Relaxed structures from a DFT study of a C dangling bond (backed by three Si) near the interface of SiO2 on the polar faces of 4H-SiC (model 4)

They can include metastable forms and reference structures, such as a clean host or a free molecule. Learned potentials proposed many of the starting structures, and made any amorphous part.

A reaction's end (C92H9O62Si118, net moment 1 μB), relaxed in r2SCAN:
281
Lattice="11.0972 0 0 -0.4268 11.089 0 -0.2095 -0.4619 25.8273" pbc="T T T"
C 8.886 4.116 0.641
C 10.209 9.218 0.553
C 1.647 0.393 0.711
C 9.738 1.118 0.721
C 6.718 1.902 0.691
C 0.753 3.318 0.727
C 7.177 9.961 0.686
C 4.182 10.661 0.742
C 3.771 2.566 0.825
C 5.931 4.702 0.802
C -0.054 6.276 0.75
C 8.042 7.028 0.786
C 5.071 7.743 0.83
C 2.182 8.561 0.753
C 2.933 5.52 0.907
Si 6.317 0.143 1.263
Si 8.454 2.367 1.3
Si 10.591 4.566 1.345
Si 4.655 6.003 1.329
Si 1.666 6.793 1.281
Si 9.765 7.52 1.303
Si 0.803 9.747 1.306
Si 8.918 10.457 1.262
Si 3.351 0.835 1.377
Si 0.348 1.599 1.352
Si 2.472 3.793 1.355
Si 7.633 5.3 1.372
Si 6.771 8.237 1.383
Si 5.447 3.047 1.512
Si 3.839 8.969 1.516
C 6.351 0.123 3.2
C 0.363 1.592 3.239
C 8.473 2.346 3.214
C 10.604 4.555 3.238
C 1.658 6.79 3.215
C 9.764 7.522 3.213
C 0.796 9.723 3.212
C 8.912 10.459 3.186
C 3.357 0.84 3.266
C 5.479 3.054 3.346
C 2.491 3.799 3.263
C 7.629 5.291 3.262
C 4.663 6.013 3.254
C 6.779 8.254 3.266
C 3.809 8.982 3.348
Si 9.751 1.1 3.845
Si 2.934 5.537 3.849
Si -0.054 6.289 3.845
Si 10.185 9.236 3.849
Si 1.643 0.358 3.868
Si 6.782 1.829 3.886
Si 3.763 2.565 3.913
Si 0.782 3.318 3.872
Si 8.906 4.058 3.875
Si 5.928 4.794 3.906
Si 8.064 7.022 3.873
Si 5.088 7.739 3.91
Si 2.075 8.496 3.881
Si 7.204 9.982 3.851
Si 4.23 10.721 3.897
C 9.752 1.1 5.744
C 2.932 5.54 5.744
C -0.057 6.281 5.74
C 10.185 9.239 5.743
C 7.202 9.981 5.75
C 1.647 0.361 5.756
C 6.782 1.833 5.775
C 3.778 2.573 5.785
C 0.786 3.317 5.756
C 8.907 4.053 5.763
C 5.927 4.796 5.782
C 8.057 7.016 5.761
C 5.076 7.749 5.784
C 2.072 8.498 5.764
C 4.225 10.72 5.778
Si 8.056 0.606 6.406
Si 5.072 1.347 6.415
Si 2.067 2.091 6.396
Si 10.182 2.821 6.399
Si 7.206 3.56 6.41
Si 4.211 4.305 6.388
Si 1.222 5.045 6.373
Si 9.335 5.78 6.386
Si 6.35 6.52 6.408
Si 3.359 7.261 6.389
Si 0.365 8.005 6.386
Si 8.478 8.746 6.385
Si 5.501 9.483 6.406
Si 2.509 10.225 6.393
Si 10.608 10.963 6.384
C -0.059 -0.119 8.279
C 8.054 0.607 8.305
C 5.074 1.344 8.309
C 2.072 2.1 8.282
C 10.184 2.819 8.303
C 7.207 3.561 8.308
C 4.216 4.3 8.27
C 1.222 5.044 8.261
C 9.33 5.778 8.279
C 6.338 6.52 8.293
C 3.359 7.262 8.278
C 0.364 8.007 8.281
C 8.475 8.745 8.281
C 5.5 9.484 8.307
C 2.51 10.227 8.285
Si 1.655 0.378 8.897
Si 9.754 1.093 8.942
Si 6.779 1.839 8.945
Si 3.787 2.58 8.899
Si 0.792 3.332 8.918
Si 8.916 4.058 8.937
Si 5.916 4.79 8.913
Si 2.934 5.526 8.883
Si -0.057 6.268 8.889
Si 8.043 7.013 8.896
Si 5.061 7.759 8.922
Si 2.082 8.497 8.897
Si 10.18 9.249 8.899
Si 7.208 9.976 8.94
Si 4.214 10.707 8.941
C 1.661 0.39 10.767
C 9.748 1.09 10.85
C 6.779 1.841 10.842
C 3.791 2.574 10.771
C 0.791 3.339 10.816
C 8.921 4.062 10.843
C 5.909 4.784 10.797
C 2.937 5.512 10.751
C -0.052 6.268 10.763
C 8.037 7.012 10.766
C 5.056 7.762 10.818
C 2.082 8.494 10.776
C 10.185 9.255 10.779
C 7.209 9.978 10.845
C 4.212 10.702 10.849
Si 9.761 7.511 11.337
Si 3.366 0.878 11.438
Si 0.367 1.605 11.418
Si 5.469 3.058 11.448
Si 2.523 3.786 11.418
Si 7.611 5.286 11.421
Si 4.624 6.025 11.401
Si 1.666 6.748 11.36
Si 6.775 8.25 11.438
Si 0.81 9.754 11.367
Si 6.352 0.117 11.486
Si 8.484 2.343 11.495
Si 10.626 4.581 11.498
Si 3.761 8.974 11.488
Si 8.914 10.445 11.523
C 1.7 6.696 13.202
C 9.754 7.509 13.155
C 0.851 9.801 13.21
C 0.353 1.611 13.276
C 2.636 3.669 13.321
C 7.572 5.273 13.305
C 4.604 6.028 13.273
C 6.782 8.242 13.331
C 6.35 0.119 13.386
C 3.403 1.029 13.357
C 8.466 2.356 13.418
C 5.315 3.011 13.366
C 10.653 4.605 13.507
C 3.74 8.975 13.466
C 8.921 10.415 13.556
C 3.779 2.576 13.789
Si 8.103 7.012 13.833
Si 1.67 0.42 13.877
Si 5.816 4.772 13.902
Si 2.935 5.462 13.882
Si 0.006 6.477 13.945
Si 5.091 7.705 13.941
Si 1.906 8.425 13.939
Si 9.782 1.109 14.013
Si 6.732 1.858 14.011
Si 0.864 3.286 13.969
Si 8.865 4.109 14.028
Si 10.353 9.104 13.952
Si 4.19 10.756 13.982
Si 7.137 9.936 14.074
H 3.762 2.59 14.882
C 0.385 8.011 15.163
O 8.432 6.969 15.446
O 1.499 0.449 15.526
O 5.644 4.888 15.532
O 2.804 5.439 15.515
O 10.058 1.218 15.647
O 6.918 1.915 15.641
O 0.891 3.026 15.614
O 5.364 7.494 15.557
O 4.243 10.681 15.626
O 8.599 4.338 15.653
O 6.754 9.857 15.701
Si 0.474 1.546 16.184
H 0.388 8.065 16.245
Si 8.448 5.732 16.501
Si 5.598 6.194 16.517
Si 5.439 10.211 16.626
Si 2.879 5.496 17.125
Si 6.71 1.849 17.238
O 7.033 6.007 17.305
O 9.774 5.72 17.413
O 1.429 6.108 17.545
O 4.292 6.258 17.482
O 6.248 0.354 17.59
O 5.497 2.855 17.572
O 0.583 1.475 17.772
O 4.851 9.191 17.764
O 3.17 4.103 17.901
O 8.008 2.047 18.202
Si -0.039 6.197 18.252
O -0.395 7.746 18.599
Si 4.449 3.431 18.652
O 10.5 10.387 19.114
Si 0.237 0.88 19.229
Si 4.559 9.61 19.318
O 3.912 -0.275 19.471
O 3.74 2.283 19.495
O 0.045 5.217 19.561
Si -0.028 8.956 19.608
O 5.38 4.319 19.664
O 1.577 8.972 19.714
O 10.109 1.78 19.806
Si 8.49 1.983 19.765
O 5.931 9.993 20.021
O 1.576 0.934 20.142
Si 3.196 0.968 20.207
O 4.015 8.345 20.181
O 2.249 6.437 20.254
O 7.914 3.389 20.376
Si 2.514 8.002 20.61
O 7.935 0.772 20.703
Si 6.434 3.91 20.84
Si 1.063 5.442 20.783
O 8.232 9.279 20.932
O 10.579 8.55 21.099
Si 7.051 10.359 21.081
O 1.753 4.145 21.475
O 5.798 2.634 21.599
O 8.619 6.761 21.721
O 3.653 1.088 21.768
O 6.56 5.18 21.832
Si 9.156 8.287 21.797
O 0.351 6.211 22.018
O 2.119 8.231 22.183
Si 4.572 2.178 22.525
O 6.555 10.123 22.611
Si 7.509 6.127 22.725
O 3.773 3.517 22.965
Si 2.432 4.388 22.954
Si 1.353 7.051 23.012
O 2.563 5.98 23.288
O 6.688 7.431 23.329
O 9.18 8.606 23.4
Si 6.264 8.976 23.725
O 5.219 1.54 23.878
O 8.224 5.171 23.873
H 4.737 6.058 23.944
O 4.653 9.035 23.948
O 7.687 2.525 24.047
O 2.976 -0.337 24.144
O 1.014 1.457 24.113
O 10.146 3.289 24.093
O -0.024 10.088 24.079
O 1.517 3.958 24.191
H 5.056 5.449 24.217
O 0.313 7.495 24.171
Si 10.363 8.709 24.513
Si 8.66 3.734 24.57
Si 1.48 0.021 24.681
Si 0.485 2.862 24.714
Si 6.302 2.244 24.857
Si 3.473 9.629 24.872
O 7.046 9.48 25.057
O 5.789 3.801 25.223
O 2.454 8.338 25.194
H 9.538 0.666 25.449
H -0.274 5.794 25.483
H 7.79 6.566 25.522
H 3.627 2.115 25.558
H 4.811 7.312 25.568

A reaction's end (C92H9O62Si118, net moment 1 μB), relaxed in r2SCAN:
281
Lattice="11.0972 0 0 -0.4268 11.089 0 -0.2095 -0.4619 25.8273" pbc="T T T"
C 8.887 4.117 0.642
C 10.216 9.211 0.552
C 1.649 0.39 0.71
C 9.742 1.119 0.718
C 6.716 1.908 0.689
C 0.764 3.325 0.711
C 7.181 9.96 0.684
C 4.184 10.662 0.742
C 3.772 2.571 0.829
C 5.926 4.709 0.811
C 2.949 5.53 0.776
C -0.041 6.276 0.759
C 8.048 7.028 0.788
C 5.074 7.739 0.834
C 2.186 8.557 0.764
Si 6.319 0.145 1.259
Si 0.355 1.604 1.345
Si 8.455 2.367 1.298
Si 10.596 4.566 1.34
Si 1.683 6.784 1.304
Si 9.772 7.517 1.307
Si 0.808 9.743 1.309
Si 8.924 10.456 1.258
Si 3.352 0.838 1.376
Si 2.482 3.814 1.355
Si 7.631 5.3 1.372
Si 4.649 6.004 1.358
Si 6.775 8.236 1.383
Si 5.449 3.051 1.516
Si 3.844 8.97 1.518
C 6.354 0.124 3.198
C 0.368 1.596 3.234
C 8.475 2.347 3.212
C 10.607 4.555 3.235
C 1.667 6.787 3.219
C 9.769 7.521 3.216
C 0.8 9.722 3.214
C 8.917 10.459 3.183
C 3.359 0.843 3.266
C 5.482 3.056 3.349
C 2.495 3.81 3.255
C 7.63 5.292 3.262
C 4.661 6.014 3.262
C 6.782 8.254 3.267
C 3.813 8.984 3.35
Si 9.755 1.101 3.841
Si -0.048 6.289 3.847
Si 10.188 9.236 3.849
Si 7.208 9.983 3.849
Si 1.647 0.359 3.866
Si 6.785 1.83 3.886
Si 3.764 2.571 3.91
Si 0.787 3.322 3.869
Si 8.908 4.059 3.873
Si 5.93 4.796 3.91
Si 2.937 5.54 3.864
Si 8.067 7.022 3.873
Si 5.09 7.74 3.914
Si 2.079 8.496 3.884
Si 4.233 10.724 3.896
C 9.756 1.101 5.742
C -0.053 6.281 5.742
C 10.188 9.24 5.743
C 7.206 9.983 5.749
C 1.65 0.362 5.755
C 6.785 1.835 5.775
C 3.78 2.575 5.784
C 0.79 3.318 5.754
C 8.91 4.054 5.762
C 5.931 4.797 5.785
C 2.935 5.541 5.752
C 8.06 7.017 5.762
C 5.079 7.752 5.787
C 2.076 8.5 5.766
C 4.228 10.722 5.777
Si 8.06 0.607 6.405
Si 5.075 1.349 6.414
Si 2.07 2.092 6.395
Si 10.186 2.822 6.396
Si 7.21 3.561 6.41
Si 4.215 4.306 6.391
Si 1.224 5.045 6.376
Si 9.339 5.781 6.386
Si 6.353 6.521 6.41
Si 3.362 7.264 6.393
Si 0.368 8.006 6.386
Si 8.481 8.748 6.385
Si 5.505 9.485 6.407
Si 2.512 10.226 6.393
Si 10.611 10.964 6.383
C -0.056 -0.118 8.279
C 8.058 0.609 8.304
C 5.077 1.345 8.309
C 2.075 2.101 8.282
C 10.187 2.82 8.302
C 7.211 3.562 8.308
C 4.219 4.301 8.272
C 1.225 5.044 8.262
C 9.333 5.779 8.279
C 6.341 6.521 8.295
C 3.362 7.263 8.281
C 0.367 8.008 8.282
C 8.477 8.747 8.28
C 5.503 9.486 8.308
C 2.514 10.228 8.285
Si 1.658 0.379 8.896
Si 9.757 1.095 8.941
Si 6.782 1.841 8.944
Si 3.79 2.581 8.9
Si 0.795 3.332 8.918
Si 8.92 4.059 8.936
Si 5.919 4.791 8.913
Si 2.937 5.527 8.884
Si -0.054 6.269 8.889
Si 8.046 7.014 8.896
Si 5.064 7.761 8.922
Si 2.085 8.499 8.897
Si 10.183 9.251 8.899
Si 7.211 9.978 8.94
Si 4.217 10.709 8.941
C 1.664 0.392 10.767
C 9.751 1.092 10.849
C 6.782 1.843 10.842
C 3.794 2.575 10.771
C 0.794 3.34 10.816
C 8.924 4.064 10.843
C 5.912 4.785 10.797
C 2.94 5.513 10.751
C -0.049 6.269 10.763
C 8.04 7.013 10.765
C 5.059 7.763 10.818
C 2.084 8.495 10.776
C 10.188 9.256 10.779
C 7.212 9.98 10.844
C 4.215 10.704 10.849
Si 9.764 7.512 11.336
Si 3.369 0.879 11.438
Si 0.37 1.607 11.418
Si 5.472 3.058 11.448
Si 2.526 3.787 11.418
Si 7.614 5.287 11.421
Si 4.628 6.026 11.4
Si 1.669 6.749 11.36
Si 6.778 8.251 11.436
Si 0.813 9.755 11.366
Si 6.355 0.119 11.486
Si 8.487 2.344 11.495
Si 10.629 4.582 11.498
Si 3.764 8.975 11.487
Si 8.917 10.446 11.522
C 1.703 6.697 13.203
C 9.757 7.51 13.155
C 0.853 9.802 13.21
C 0.355 1.612 13.276
C 2.638 3.669 13.321
C 7.575 5.274 13.304
C 4.607 6.029 13.272
C 6.784 8.244 13.328
C 6.353 0.121 13.386
C 3.406 1.03 13.358
C 8.469 2.357 13.419
C 5.318 3.012 13.366
C 10.656 4.606 13.508
C 3.742 8.976 13.465
C 8.925 10.416 13.554
C 3.782 2.576 13.79
Si 8.104 7.014 13.829
Si 1.673 0.421 13.877
Si 5.82 4.774 13.901
Si 2.939 5.462 13.88
Si 0.009 6.478 13.945
Si 5.094 7.706 13.939
Si 1.909 8.426 13.938
Si 9.785 1.11 14.012
Si 6.735 1.86 14.013
Si 0.867 3.286 13.97
Si 8.868 4.111 14.028
Si 10.355 9.105 13.95
Si 4.193 10.757 13.981
Si 7.14 9.937 14.071
H 3.765 2.592 14.883
C 0.388 8.014 15.162
O 8.428 6.975 15.443
O 1.5 0.448 15.526
O 5.65 4.891 15.532
O 2.814 5.433 15.512
O 10.059 1.218 15.646
O 6.921 1.917 15.643
O 0.893 3.024 15.615
O 5.366 7.496 15.555
O 4.247 10.679 15.626
O 8.601 4.343 15.653
O 6.76 9.858 15.699
Si 0.475 1.544 16.184
H 0.391 8.071 16.244
Si 8.447 5.738 16.496
Si 5.601 6.197 16.515
Si 5.445 10.209 16.623
Si 2.886 5.494 17.122
Si 6.713 1.848 17.241
O 7.035 6.011 17.305
O 9.775 5.736 17.403
O 1.434 6.106 17.533
O 4.296 6.259 17.481
O 6.251 0.352 17.588
O 5.5 2.855 17.577
O 0.579 1.467 17.772
O 4.86 9.186 17.761
O 3.174 4.105 17.905
O 8.008 2.042 18.21
Si -0.034 6.211 18.235
O -0.371 7.764 18.576
Si 4.451 3.43 18.657
O 10.489 10.389 19.133
Si 0.236 0.88 19.233
Si 4.569 9.612 19.312
O 3.924 -0.271 19.455
O 3.74 2.284 19.499
O 0.037 5.236 19.548
Si -0.027 8.958 19.612
O 5.381 4.314 19.674
O 1.577 9.002 19.739
O 10.112 1.786 19.811
Si 8.492 1.978 19.773
O 5.944 9.99 20.015
O 1.579 0.932 20.138
Si 3.199 0.961 20.199
O 2.242 6.461 20.228
O 4.019 8.356 20.183
O 7.914 3.383 20.387
Si 2.517 8.017 20.613
O 7.946 0.763 20.712
Si 1.072 5.451 20.754
Si 6.432 3.894 20.85
O 8.245 9.273 20.936
O 10.577 8.506 21.09
Si 7.06 10.349 21.082
O 1.791 4.147 21.401
O 5.799 2.604 21.591
O 8.591 6.747 21.719
O 3.653 1.065 21.763
Si 9.154 8.264 21.796
O 6.543 5.151 21.86
O 0.377 6.181 22.023
O 2.132 8.214 22.192
Si 4.572 2.155 22.518
O 6.556 10.096 22.607
Si 7.496 6.109 22.738
O 3.773 3.499 22.947
Si 2.432 4.365 22.894
Si 1.376 7.026 23.016
O 2.597 5.95 23.279
O 6.661 7.401 23.352
O 9.189 8.571 23.402
Si 6.257 8.959 23.73
O 5.207 1.536 23.884
O 8.234 5.171 23.881
O 4.648 9.033 23.949
O 7.658 2.54 24.046
O 2.974 -0.348 24.144
O 1.006 1.435 24.109
O 10.121 3.249 24.091
O 1.466 3.934 24.089
O -0.017 10.064 24.075
H 4.912 5.745 24.179
O 0.33 7.47 24.171
Si 10.375 8.684 24.513
Si 8.652 3.728 24.575
Si 1.478 0.005 24.681
Si 0.473 2.845 24.693
Si 6.279 2.26 24.861
Si 3.473 9.622 24.877
O 7.047 9.468 25.055
O 5.751 3.819 25.224
O 2.46 8.325 25.201
H 9.539 0.667 25.445
H 2.775 5.079 25.513
H -0.253 5.797 25.492
H 7.798 6.567 25.524
H 3.627 2.121 25.562
H 4.807 7.284 25.568

A reaction's end (C92H7O62Si118, net moment 1 μB), relaxed in r2SCAN:
279
Lattice="11.0972 0 0 -0.4268 11.089 0 -0.2095 -0.4619 25.8273" pbc="T T T"
C 8.886 4.12 0.641
C 10.207 9.218 0.553
C 1.642 0.395 0.707
C 9.734 1.121 0.717
C 6.714 1.915 0.683
C 0.752 3.321 0.723
C -0.056 6.278 0.749
C 7.172 9.962 0.677
C 4.179 10.665 0.736
C 3.768 2.569 0.821
C 5.926 4.711 0.796
C 8.042 7.031 0.784
C 5.068 7.737 0.809
C 2.179 8.564 0.75
C 2.93 5.522 0.908
Si 6.314 0.15 1.252
Si 0.345 1.602 1.347
Si 8.451 2.371 1.296
Si 10.591 4.568 1.344
Si 4.652 6.004 1.332
Si 1.663 6.795 1.279
Si 9.763 7.522 1.303
Si 0.8 9.749 1.305
Si 8.915 10.459 1.256
Si 3.347 0.838 1.372
Si 2.47 3.795 1.354
Si 7.629 5.303 1.369
Si 6.767 8.237 1.374
Si 5.444 3.054 1.507
Si 3.838 8.968 1.504
C 6.349 0.127 3.192
C 0.361 1.594 3.236
C 8.471 2.348 3.21
C 10.602 4.557 3.236
C 1.656 6.792 3.213
C 9.762 7.524 3.212
C 0.794 9.725 3.21
C 8.91 10.46 3.181
C 3.354 0.843 3.262
C 5.477 3.058 3.342
C 2.489 3.801 3.262
C 7.626 5.292 3.259
C 4.66 6.016 3.254
C 6.775 8.256 3.259
C 3.809 8.983 3.339
Si 9.748 1.102 3.841
Si 2.932 5.539 3.848
Si -0.056 6.291 3.844
Si 10.183 9.238 3.846
Si 7.201 9.984 3.844
Si 1.641 0.36 3.865
Si 6.78 1.831 3.881
Si 3.761 2.568 3.91
Si 0.78 3.32 3.87
Si 8.904 4.061 3.872
Si 5.927 4.796 3.904
Si 8.061 7.024 3.869
Si 5.085 7.741 3.907
Si 2.074 8.499 3.877
Si 4.229 10.723 3.89
C 9.751 1.101 5.741
C 2.93 5.541 5.742
C -0.058 6.283 5.739
C 10.183 9.241 5.74
C 7.2 9.982 5.745
C 1.646 0.363 5.754
C 6.78 1.835 5.771
C 3.776 2.574 5.783
C 0.785 3.318 5.755
C 8.905 4.054 5.761
C 5.926 4.797 5.78
C 8.055 7.018 5.758
C 5.074 7.751 5.781
C 2.072 8.5 5.76
C 4.223 10.721 5.773
Si 8.055 0.607 6.403
Si 5.071 1.349 6.412
Si 2.066 2.092 6.394
Si 10.18 2.822 6.396
Si 7.205 3.561 6.408
Si 4.21 4.307 6.387
Si 1.221 5.046 6.372
Si 9.334 5.782 6.384
Si 6.348 6.521 6.406
Si 3.357 7.263 6.388
Si 0.364 8.007 6.383
Si 8.477 8.748 6.382
Si 5.5 9.484 6.403
Si 2.508 10.226 6.39
Si 10.606 10.965 6.382
C -0.06 -0.118 8.277
C 8.053 0.608 8.303
C 5.073 1.345 8.307
C 2.071 2.101 8.28
C 10.182 2.82 8.302
C 7.207 3.562 8.306
C 4.215 4.301 8.269
C 1.222 5.045 8.259
C 9.329 5.779 8.277
C 6.337 6.521 8.292
C 3.358 7.263 8.277
C 0.363 8.008 8.279
C 8.474 8.746 8.278
C 5.499 9.485 8.305
C 2.51 10.228 8.282
Si 1.654 0.379 8.895
Si 9.753 1.094 8.94
Si 6.778 1.84 8.943
Si 3.786 2.581 8.898
Si 0.792 3.333 8.917
Si 8.915 4.059 8.935
Si 5.915 4.791 8.912
Si 2.933 5.527 8.882
Si -0.057 6.269 8.887
Si 8.042 7.014 8.895
Si 5.06 7.76 8.921
Si 2.081 8.498 8.895
Si 10.179 9.25 8.897
Si 7.207 9.977 8.938
Si 4.214 10.709 8.939
C 2.937 5.513 10.749
C 1.661 0.391 10.766
C 9.747 1.091 10.848
C 6.779 1.842 10.841
C 3.791 2.575 10.77
C 0.791 3.34 10.815
C 8.921 4.063 10.842
C 5.909 4.785 10.796
C -0.052 6.269 10.762
C 8.036 7.012 10.765
C 5.056 7.763 10.817
C 2.081 8.495 10.774
C 10.184 9.255 10.778
C 7.208 9.979 10.843
C 4.212 10.703 10.848
Si 9.76 7.511 11.336
Si 3.366 0.879 11.437
Si 0.367 1.606 11.417
Si 5.469 3.058 11.447
Si 2.523 3.787 11.418
Si 7.611 5.287 11.422
Si 4.624 6.025 11.4
Si 1.666 6.748 11.358
Si 6.775 8.25 11.438
Si 0.81 9.754 11.365
Si 6.352 0.118 11.485
Si 8.484 2.344 11.494
Si 10.626 4.582 11.498
Si 3.761 8.974 11.486
Si 8.914 10.445 11.521
C 1.701 6.696 13.201
C 9.754 7.509 13.155
C 0.851 9.801 13.209
C 0.352 1.611 13.275
C 2.635 3.669 13.321
C 7.573 5.273 13.307
C 4.604 6.028 13.273
C 6.783 8.241 13.332
C 6.35 0.12 13.386
C 3.402 1.029 13.356
C 8.466 2.356 13.418
C 5.316 3.011 13.366
C 10.654 4.605 13.507
C 3.74 8.975 13.465
C 8.921 10.414 13.555
C 3.779 2.575 13.789
Si 8.105 7.012 13.836
Si 1.67 0.42 13.876
Si 5.817 4.772 13.902
Si 2.935 5.462 13.882
Si 0.007 6.477 13.944
Si 5.092 7.705 13.941
Si 1.907 8.425 13.938
Si 9.782 1.108 14.012
Si 6.733 1.858 14.012
Si 0.864 3.285 13.97
Si 8.867 4.11 14.03
Si 10.353 9.104 13.951
Si 4.189 10.757 13.98
Si 7.136 9.936 14.074
H 3.762 2.59 14.882
C 0.387 8.011 15.163
O 8.441 6.968 15.449
O 1.497 0.447 15.525
O 5.646 4.887 15.532
O 2.805 5.44 15.514
O 10.056 1.216 15.645
O 6.921 1.914 15.642
O 0.89 3.022 15.615
O 5.366 7.492 15.557
O 4.24 10.683 15.624
O 8.608 4.34 15.657
O 6.749 9.857 15.7
Si 0.472 1.542 16.185
H 0.389 8.063 16.245
Si 8.455 5.732 16.507
Si 5.601 6.193 16.517
Si 5.434 10.211 16.625
Si 2.883 5.492 17.125
Si 6.713 1.846 17.24
O 7.036 6.007 17.304
O 9.773 5.719 17.433
O 4.295 6.257 17.482
O 6.244 0.353 17.589
O 5.505 2.858 17.575
O 1.431 6.094 17.55
O 0.574 1.462 17.773
O 4.838 9.193 17.761
O 3.176 4.099 17.899
O 8.009 2.037 18.208
Si -0.032 6.194 18.265
O -0.372 7.749 18.595
Si 4.455 3.43 18.654
O 10.501 10.379 19.135
Si 0.237 0.873 19.234
Si 4.571 9.61 19.321
O 3.935 -0.269 19.499
O 3.743 2.283 19.493
O 0.056 5.23 19.587
Si -0.018 8.949 19.621
O 5.383 4.318 19.668
O 1.586 8.988 19.741
O 10.108 1.773 19.813
Si 8.49 1.976 19.772
O 5.966 9.968 19.995
O 1.58 0.934 20.139
Si 3.199 0.973 20.215
O 4.027 8.353 20.194
O 2.259 6.453 20.261
O 7.916 3.385 20.38
Si 2.527 8.014 20.629
O 7.93 0.767 20.713
Si 6.434 3.898 20.845
Si 1.089 5.45 20.801
O 8.269 9.293 20.935
O -0.509 8.505 21.102
Si 7.064 10.345 21.075
O 1.805 4.161 21.481
O 5.799 2.609 21.584
O 8.578 6.763 21.721
O 3.633 1.109 21.781
Si 9.16 8.272 21.8
O 6.544 5.152 21.859
O 0.396 6.196 22.06
O 2.141 8.232 22.205
Si 4.576 2.184 22.528
O 6.552 10.077 22.595
Si 7.489 6.113 22.74
O 3.816 3.542 22.98
Si 2.471 4.403 22.968
Si 1.395 7.049 23.049
O 2.623 5.99 23.332
O 6.633 7.383 23.369
O 9.18 8.576 23.407
Si 6.246 8.952 23.727
O 5.223 1.544 23.88
O 8.236 5.179 23.88
O 4.638 9.044 23.942
O 7.683 2.542 24.045
O 2.966 -0.331 24.14
O 1.001 1.457 24.109
O 10.151 3.301 24.091
O -0.033 10.085 24.075
O 1.534 3.954 24.183
O 0.328 7.494 24.186
Si 10.367 8.701 24.516
Si 8.666 3.741 24.572
Si 1.469 0.022 24.677
Si 0.49 2.869 24.708
Si 6.294 2.273 24.854
Si 3.465 9.638 24.869
O 7.038 9.469 25.049
O 5.772 3.835 25.207
O 2.45 8.343 25.191
H 9.534 0.67 25.445
H -0.278 5.796 25.482
H 7.794 6.567 25.52
H 4.802 7.29 25.544
H 3.623 2.119 25.555
